Sr5CaAs4P2 (Amm2)

This crystal was derived from Ca3As2P (P-62m; itself a constructed crystal) by replacing 83.3% of the Ca by Sr in an ordered pattern.

Structure relaxed by HSE06 in the program VASP. Relaxed separately: r2SCAN (VASP), the machine-learned potential MACE-MPA-0 and PBEsol (GPAW).

Computing times, on virtual CPUs of a shared Intel Xeon server
Method | k-points | One run
HSE06 (VASP) | 3×3×3 | not given
PBEsol (GPAW) | 5×5×5 | 5 min on 2 CPUs
r2SCAN (VASP) | 5×5×5 | not given
MACE-MPA-0 | n/a | under 1 s on 1 CPU
One run is the wall time to compute the 12-atom cell from scratch, at fixed geometry with those k-points, plus any analysis of its bands, orbitals and charges, which differs between methods. Semilocal runs correct the energies, forces and stresses of HSE06 (VASP) for a coarse k-mesh, and a single run's time leaves them out.

The formation energy's elemental references include orthorhombic P. The HSE06 k-mesh is coarse, which can put its gap about 0.05 eV off.

data_Sr5CaAs4P2
_symmetry_space_group_name_H-M 'Amm2'
_symmetry_Int_Tables_number 38
_cell_length_a 6.114
_cell_length_b 14.142
_cell_length_c 8.118
_cell_angle_alpha 90
_cell_angle_beta 90
_cell_angle_gamma 90
loop_
_atom_site_label
_atom_site_fract_x
_atom_site_fract_y
_atom_site_fract_z
P1 0.3134 0 0.0057
Sr1 0 0.3483 0.3496
Ca1 0 0 0.3066
Sr2 0.5 0.1761 0.1748
Sr3 0.5 0 0.6492
As1 0.2062 0.1633 0.496

Sr has 4 As at 3.14 to 3.24 and 2 P at 3.06 to 3.14 Å; Ca has 4 As at 3.05 and 2 P at 3.10 Å.

Property | HSE06 | r2SCAN | MACE-MPA-0 | PBEsol
Band gap (eV) | 0.72 | 0.37 | n/a | 0.03
Formation energy (eV/atom) | −1.196 | −1.278 | −1.077 | −1.075
Volume per atom (Å³) | 29.25 | 29.38 | 29.28 | 28.43
Bulk modulus (GPa) | n/a | n/a | 43 | n/a
Harmonic-mean electron mass (m_e) | n/a | 0.221 | n/a | n/a
Harmonic-mean hole mass (m_e) | n/a | 0.57 | n/a | n/a

In HSE06 the gap is indirect; the valence edge is mainly As p and P p.

At 0 K, MACE-MPA-0 finds no imaginary vibration in a supercell of 24 atoms. Its HSE06 energy of mixing from Ca3As2P and Sr3As2P in the P-62m structure is +5 meV/atom.